Relaxed point defects in Ga2PAs (Pmc21)

Each is one defect in a periodic cell, named by the atoms that it adds and removes. Nearby atoms may have rearranged, and its site needn't be the most stable one. Unless it was free, the lattice is the bulk crystal's, which may come from another functional.

As in place of one Ga atom (As25Ga47P24, charge +2), relaxed in r2SCAN+rVV10:
96
Lattice="11.7074 -6.7652 0 11.7074 6.7652 0 0 -6.7652 12.8777" pbc="T T T"
As 11.716 -4.47 0.028
Ga 13.717 -1.165 0
Ga 7.81 2.308 0.05
Ga 15.617 2.305 0.049
Ga 9.787 5.535 0.002
Ga 13.643 5.532 0.001
Ga 7.775 -4.403 0.088
Ga 15.656 -4.4 0.086
Ga 11.714 2.29 0.06
P 7.791 -4.486 2.43
P 11.714 -4.506 2.402
P 15.633 -4.486 2.427
As 1.956 -1.165 2.423
As 21.466 -1.166 2.424
As 5.856 -1.146 2.412
As 9.742 -1.135 2.422
As 13.681 -1.135 2.423
As 17.568 -1.145 2.413
P 7.809 2.26 2.409
P 11.712 2.263 2.416
P 15.613 2.262 2.409
Ga 9.709 -5.619 3.166
Ga 13.717 -5.619 3.168
Ga 11.711 -2.248 3.248
Ga 5.871 1.167 3.192
Ga 9.759 1.189 3.188
Ga 13.663 1.19 3.19
Ga 17.55 1.168 3.192
Ga 3.919 -2.316 3.274
Ga 7.798 -2.293 3.291
Ga 15.625 -2.293 3.29
Ga 19.503 -2.317 3.275
Ga 11.711 4.45 3.283
P 11.712 -9.021 5.639
As 5.861 -5.616 5.63
As 9.768 -5.61 5.609
As 13.654 -5.609 5.611
As 17.564 -5.615 5.631
P 3.906 -2.258 5.634
P 7.807 -2.256 5.644
P 11.712 -2.267 5.612
P 15.616 -2.257 5.642
P 19.517 -2.257 5.634
As 9.755 1.146 5.629
As 13.669 1.146 5.631
Ga 9.761 -7.935 6.394
Ga 13.663 -7.934 6.394
Ga 5.854 -1.167 6.402
Ga 9.762 -1.17 6.394
Ga 13.662 -1.171 6.395
Ga 17.568 -1.167 6.402
Ga 3.91 -4.455 6.481
Ga 7.81 -4.454 6.479
Ga 11.71 -4.454 6.477
Ga 15.614 -4.455 6.479
Ga 19.515 -4.454 6.48
Ga 11.712 2.305 6.452
P 11.713 -11.262 8.828
As 5.859 -7.91 8.845
As 17.565 -7.909 8.845
P 7.81 -4.502 8.847
P 11.711 -4.501 8.84
P 15.614 -4.503 8.847
As 9.762 -1.151 8.85
As 13.661 -1.151 8.85
As 9.757 -7.905 8.85
As 13.667 -7.903 8.851
P 3.907 -4.498 8.853
P 19.517 -4.497 8.853
Ga 1.946 -5.585 9.562
Ga 5.858 -5.592 9.611
Ga 9.762 -5.585 9.612
Ga 13.661 -5.584 9.613
Ga 17.566 -5.591 9.611
Ga 21.48 -5.586 9.558
Ga 7.806 -9.065 9.694
Ga 11.712 -9.074 9.657
Ga 15.618 -9.065 9.693
Ga 7.804 -2.305 9.693
Ga 11.712 -2.309 9.692
Ga 15.619 -2.305 9.691
P 7.797 -9.012 12.061
P 11.714 -9.024 12.078
P 15.633 -9.01 12.059
As 1.994 -5.63 12.066
As 5.839 -5.615 12.059
As 9.77 -5.627 12.058
As 13.657 -5.629 12.058
As 17.59 -5.614 12.058
As 21.437 -5.629 12.063
P 11.714 -2.283 12.058
P 15.608 -2.25 12.059
P 7.821 -2.248 12.06
Ga 5.847 -7.929 12.855
Ga 9.711 -7.929 12.876
Ga 17.582 -7.927 12.856

One As vacancy (As23Ga48P24, charge +3), relaxed in r2SCAN+rVV10:
95
Lattice="11.7074 -6.7652 0 11.7074 6.7652 0 0 -6.7652 12.8777" pbc="T T T"
Ga 7.815 -4.455 0.048
Ga 11.715 -4.504 0.014
Ga 15.612 -4.502 0.013
Ga 7.798 2.313 0.044
Ga 11.672 2.329 0.01
Ga 15.653 2.327 0.013
P 11.729 -4.554 2.385
P 15.591 -4.554 2.384
P 7.811 -4.506 2.409
As 1.954 -1.146 2.404
As 5.879 -1.149 2.385
As 9.777 -1.098 2.37
As 17.544 -1.098 2.366
As 21.443 -1.149 2.385
P 7.803 2.26 2.408
P 11.665 2.277 2.379
P 15.66 2.279 2.382
Ga 9.734 -5.617 3.2
Ga 13.658 -5.623 3.244
Ga 5.879 1.149 3.199
Ga 9.74 1.194 3.241
Ga 17.584 1.194 3.241
Ga 3.92 -2.266 3.275
Ga 7.814 -2.314 3.274
Ga 19.508 -2.313 3.272
Ga 13.662 1.645 3.324
Ga 11.694 4.497 3.273
Ga 11.348 -2.536 3.402
Ga 15.975 -2.536 3.4
P 11.704 -9.032 5.628
As 9.749 -5.629 5.631
As 17.569 -5.63 5.631
P 3.904 -2.264 5.631
P 7.805 -2.266 5.625
P 19.518 -2.265 5.623
As 5.861 -5.621 5.655
As 13.662 -5.633 5.662
P 11.682 -2.289 5.662
P 15.635 -2.29 5.661
As 9.752 1.145 5.656
As 13.661 1.151 5.656
Ga 13.656 -7.958 6.402
Ga 9.757 -7.945 6.402
Ga 5.857 -1.179 6.4
Ga 9.726 -1.165 6.428
Ga 13.66 -1.196 6.361
Ga 17.595 -1.166 6.424
Ga 7.814 -4.453 6.494
Ga 11.701 -4.505 6.511
Ga 15.621 -4.505 6.509
Ga 19.503 -4.453 6.491
Ga 3.928 -4.447 6.5
Ga 11.686 2.317 6.498
As 9.748 -7.909 8.842
As 17.572 -7.911 8.84
P 7.806 -4.51 8.848
P 19.511 -4.507 8.846
As 13.66 -1.152 8.805
P 11.707 -11.28 8.852
As 5.857 -7.917 8.85
As 13.66 -7.917 8.854
P 3.904 -4.514 8.853
P 11.705 -4.512 8.86
P 15.617 -4.507 8.862
As 9.755 -1.146 8.855
Ga 1.951 -5.6 9.599
Ga 5.86 -5.597 9.611
Ga 9.752 -5.595 9.613
Ga 13.663 -5.585 9.595
Ga 17.568 -5.596 9.61
Ga 21.458 -5.592 9.614
Ga 7.807 -9.08 9.693
Ga 11.691 -9.08 9.662
Ga 15.628 -9.079 9.663
Ga 7.807 -2.316 9.69
Ga 11.709 -2.307 9.679
Ga 15.61 -2.304 9.684
As 1.957 -5.644 12.048
P 11.712 -2.249 12.044
P 11.673 -9.061 12.064
P 15.649 -9.06 12.066
P 7.802 -9.036 12.058
As 5.867 -5.622 12.054
As 9.742 -5.611 12.061
As 13.662 -5.558 12.08
As 17.581 -5.612 12.057
As 21.456 -5.618 12.059
P 7.814 -2.27 12.054
P 15.606 -2.25 12.051
Ga 13.661 -7.929 12.334
Ga 5.857 -7.939 12.816
Ga 9.734 -7.923 12.797
Ga 17.589 -7.923 12.794
Ga 9.758 -1.17 12.817
Ga 13.659 -1.185 12.837

P in place of one Ga atom (As24Ga47P25, charge +2), relaxed in r2SCAN+rVV10:
96
Lattice="11.7074 -6.7652 0 11.7074 6.7652 0 0 -6.7652 12.8777" pbc="T T T"
P 11.719 -4.46 0.025
Ga 7.808 2.311 0.041
Ga 15.616 2.308 0.041
Ga 7.793 -4.398 0.082
Ga 15.633 -4.393 0.08
Ga 11.716 2.287 0.054
P 11.716 -4.493 2.287
P 7.79 -4.483 2.423
P 15.634 -4.482 2.421
As 1.956 -1.163 2.416
As 21.465 -1.16 2.418
As 5.856 -1.144 2.409
As 9.74 -1.132 2.415
As 13.682 -1.132 2.417
As 17.571 -1.143 2.411
P 7.808 2.264 2.402
P 11.713 2.266 2.41
P 15.614 2.266 2.402
Ga 9.72 -5.608 3.139
Ga 13.708 -5.612 3.14
Ga 11.711 -2.25 3.225
Ga 5.871 1.169 3.188
Ga 9.759 1.193 3.18
Ga 13.665 1.194 3.183
Ga 17.55 1.17 3.188
Ga 3.919 -2.313 3.272
Ga 7.799 -2.292 3.287
Ga 15.626 -2.291 3.287
Ga 19.505 -2.315 3.274
Ga 11.71 4.455 3.275
P 11.713 -9.021 5.63
As 5.861 -5.613 5.628
As 9.775 -5.605 5.589
As 13.648 -5.605 5.591
As 17.565 -5.612 5.628
P 3.905 -2.257 5.633
P 7.808 -2.254 5.641
P 11.712 -2.273 5.597
P 15.616 -2.256 5.639
P 19.52 -2.256 5.634
As 9.754 1.147 5.62
As 13.671 1.147 5.623
Ga 9.765 -7.931 6.389
Ga 13.659 -7.93 6.389
Ga 5.854 -1.164 6.399
Ga 9.765 -1.168 6.387
Ga 13.66 -1.169 6.389
Ga 17.568 -1.166 6.398
Ga 11.712 2.305 6.437
Ga 3.908 -4.454 6.483
Ga 7.815 -4.455 6.472
Ga 11.711 -4.455 6.473
Ga 15.61 -4.455 6.472
Ga 19.518 -4.454 6.482
P 11.713 -11.262 8.809
As 5.859 -7.908 8.84
As 17.566 -7.906 8.841
P 7.812 -4.503 8.843
P 11.712 -4.501 8.836
P 15.612 -4.502 8.844
As 9.764 -1.144 8.848
As 13.658 -1.143 8.849
As 9.764 -7.905 8.851
As 13.66 -7.905 8.853
P 3.901 -4.498 8.858
P 19.523 -4.496 8.858
Ga 1.934 -5.577 9.572
Ga 5.856 -5.59 9.608
Ga 9.764 -5.585 9.61
Ga 13.66 -5.585 9.611
Ga 17.568 -5.589 9.606
Ga 21.491 -5.577 9.568
Ga 7.808 -9.061 9.689
Ga 11.711 -9.09 9.666
Ga 15.619 -9.061 9.687
Ga 7.807 -2.302 9.686
Ga 11.711 -2.308 9.688
Ga 15.616 -2.301 9.686
P 11.712 -9.127 12.108
P 7.793 -9.008 12.054
P 15.639 -9.005 12.053
As 1.915 -5.585 12.092
As 5.822 -5.609 12.056
As 9.775 -5.638 12.056
As 13.654 -5.648 12.056
As 17.602 -5.609 12.054
As 21.517 -5.576 12.09
P 11.712 -2.285 12.052
P 7.832 -2.237 12.054
P 15.599 -2.239 12.054
Ga 13.711 -7.958 12.874
Ga 5.844 -7.925 12.851
Ga 9.716 -7.948 12.871
Ga 17.588 -7.923 12.853
Ga 9.8 -1.21 12.875
Ga 13.63 -1.221 12.873

Ga in place of one P atom (As24Ga49P23, charge -2), relaxed in r2SCAN+rVV10:
96
Lattice="11.7074 -6.7652 0 11.7074 6.7652 0 0 -6.7652 12.8777" pbc="T T T"
Ga 11.704 -4.449 0.042
Ga 7.805 2.306 0.036
Ga 11.703 2.311 0.039
Ga 15.61 2.301 0.036
Ga 7.822 -4.482 0.054
Ga 15.591 -4.481 0.052
P 7.753 -4.529 2.414
Ga 11.703 -4.523 2.383
P 15.654 -4.532 2.413
As 1.984 -1.154 2.41
As 5.853 -1.154 2.406
As 17.544 -1.156 2.41
As 21.428 -1.158 2.411
As 9.762 -1.128 2.414
As 13.633 -1.128 2.418
P 7.808 2.255 2.395
P 11.7 2.268 2.404
P 15.597 2.25 2.396
Ga 9.754 -5.569 3.152
Ga 13.651 -5.567 3.156
Ga 3.902 -2.331 3.237
Ga 7.815 -2.322 3.236
Ga 15.58 -2.324 3.233
Ga 19.502 -2.327 3.235
Ga 5.877 1.168 3.159
Ga 9.744 1.174 3.157
Ga 13.658 1.176 3.155
Ga 17.53 1.167 3.158
Ga 11.707 4.482 3.23
Ga 11.696 -2.354 3.272
P 11.707 -9.016 5.612
As 5.849 -5.625 5.612
As 9.728 -5.626 5.624
As 13.682 -5.623 5.627
As 17.563 -5.623 5.615
P 3.903 -2.27 5.61
P 7.808 -2.275 5.618
P 15.598 -2.274 5.613
P 19.505 -2.264 5.609
P 11.706 -2.231 5.646
As 9.752 1.148 5.613
As 13.657 1.147 5.612
Ga 9.746 -7.925 6.389
Ga 13.667 -7.925 6.39
Ga 11.704 -4.46 6.44
Ga 5.856 -1.181 6.384
Ga 9.757 -1.176 6.401
Ga 13.653 -1.176 6.402
Ga 17.549 -1.183 6.384
Ga 3.905 -4.461 6.468
Ga 7.806 -4.471 6.491
Ga 15.606 -4.47 6.491
Ga 19.507 -4.456 6.468
Ga 11.705 2.315 6.469
P 11.706 -11.272 8.834
As 5.854 -7.917 8.837
As 9.743 -7.917 8.831
As 13.666 -7.914 8.831
As 17.558 -7.915 8.836
P 3.911 -4.503 8.83
P 11.706 -4.508 8.824
P 19.5 -4.502 8.83
As 9.748 -1.159 8.839
As 13.661 -1.158 8.841
P 7.8 -4.5 8.858
P 15.611 -4.501 8.857
Ga 1.967 -5.602 9.601
Ga 5.854 -5.597 9.621
Ga 9.759 -5.594 9.615
Ga 13.652 -5.592 9.618
Ga 17.559 -5.596 9.62
Ga 21.444 -5.602 9.599
Ga 7.804 -9.077 9.707
Ga 11.705 -9.056 9.676
Ga 15.607 -9.077 9.702
Ga 7.798 -2.305 9.712
Ga 11.705 -2.316 9.699
Ga 15.612 -2.305 9.71
P 11.706 -9.025 12.007
As 1.946 -5.615 12.014
As 21.464 -5.618 12.011
P 7.811 -9.041 12.072
P 15.597 -9.041 12.066
As 5.85 -5.622 12.062
As 9.754 -5.629 12.061
As 13.656 -5.628 12.065
As 17.565 -5.626 12.06
P 7.798 -2.258 12.071
P 11.708 -2.254 12.067
P 15.611 -2.264 12.069
Ga 9.776 -7.954 12.849
Ga 5.86 -7.944 12.841
Ga 17.545 -7.945 12.844
Ga 9.752 -1.154 12.846
Ga 13.663 -1.151 12.845
Ga 13.635 -7.954 12.851

Ga in place of one As atom (As23Ga49P24, charge -2), relaxed in r2SCAN+rVV10:
96
Lattice="11.7074 -6.7652 0 11.7074 6.7652 0 0 -6.7652 12.8777" pbc="T T T"
Ga 13.656 -1.204 0.044
Ga 7.807 2.303 0.048
Ga 7.794 -4.464 0.05
Ga 11.701 -4.435 0.055
Ga 15.614 -4.434 0.054
Ga 11.729 2.293 0.054
Ga 15.584 2.294 0.056
P 7.792 -4.505 2.414
P 11.68 -4.497 2.417
P 15.632 -4.495 2.416
As 9.735 -1.172 2.419
Ga 13.653 -1.153 2.399
As 17.572 -1.174 2.418
As 1.944 -1.139 2.408
As 5.84 -1.148 2.404
As 21.467 -1.147 2.403
P 7.805 2.261 2.412
P 11.71 2.281 2.417
P 15.597 2.284 2.418
Ga 13.654 1.088 3.13
Ga 9.752 -5.597 3.157
Ga 13.657 -5.565 3.152
Ga 7.787 -2.302 3.247
Ga 11.772 -2.262 3.242
Ga 15.534 -2.261 3.246
Ga 19.521 -2.303 3.248
Ga 5.848 1.167 3.158
Ga 9.766 1.16 3.153
Ga 17.538 1.158 3.151
Ga 3.899 -2.303 3.253
Ga 11.699 4.458 3.252
P 11.704 -9.029 5.625
As 5.844 -5.625 5.613
As 9.754 -5.619 5.614
As 13.657 -5.611 5.615
As 17.559 -5.622 5.615
P 3.9 -2.263 5.627
P 7.798 -2.267 5.621
P 11.685 -2.272 5.635
P 15.626 -2.27 5.638
P 19.513 -2.265 5.622
As 9.759 1.138 5.616
As 13.656 1.163 5.607
Ga 9.752 -7.936 6.394
Ga 13.655 -7.93 6.398
Ga 5.854 -1.171 6.395
Ga 9.757 -1.184 6.403
Ga 13.654 -1.172 6.366
Ga 17.555 -1.181 6.403
Ga 3.886 -4.47 6.478
Ga 7.795 -4.467 6.471
Ga 19.516 -4.465 6.472
Ga 11.701 -4.449 6.482
Ga 15.614 -4.449 6.483
Ga 11.718 2.295 6.477
P 11.704 -11.283 8.84
As 5.854 -7.916 8.85
As 9.748 -7.911 8.837
As 13.657 -7.916 8.843
As 17.564 -7.912 8.838
P 3.902 -4.517 8.841
P 7.802 -4.509 8.844
P 11.7 -4.511 8.846
P 15.612 -4.509 8.846
P 19.513 -4.507 8.843
As 13.657 -1.151 8.83
As 9.75 -1.15 8.851
Ga 1.949 -5.602 9.627
Ga 5.852 -5.597 9.626
Ga 9.754 -5.595 9.631
Ga 13.657 -5.585 9.627
Ga 17.56 -5.594 9.627
Ga 21.462 -5.597 9.628
Ga 7.803 -9.076 9.705
Ga 11.693 -9.085 9.69
Ga 15.62 -9.085 9.692
Ga 7.802 -2.312 9.705
Ga 11.71 -2.309 9.698
Ga 15.603 -2.309 9.701
P 11.704 -9.025 12.026
P 15.608 -9.023 12.028
As 13.657 -5.649 12.045
P 7.806 -9.032 12.066
As 1.951 -5.607 12.074
As 5.85 -5.623 12.068
As 9.76 -5.628 12.074
As 17.55 -5.627 12.07
As 21.462 -5.618 12.07
P 7.8 -2.264 12.067
P 11.706 -2.272 12.065
P 15.605 -2.27 12.068
Ga 5.851 -7.945 12.84
Ga 9.756 -1.177 12.839
Ga 13.655 -1.168 12.839
Ga 9.768 -7.955 12.856
Ga 17.545 -7.954 12.855
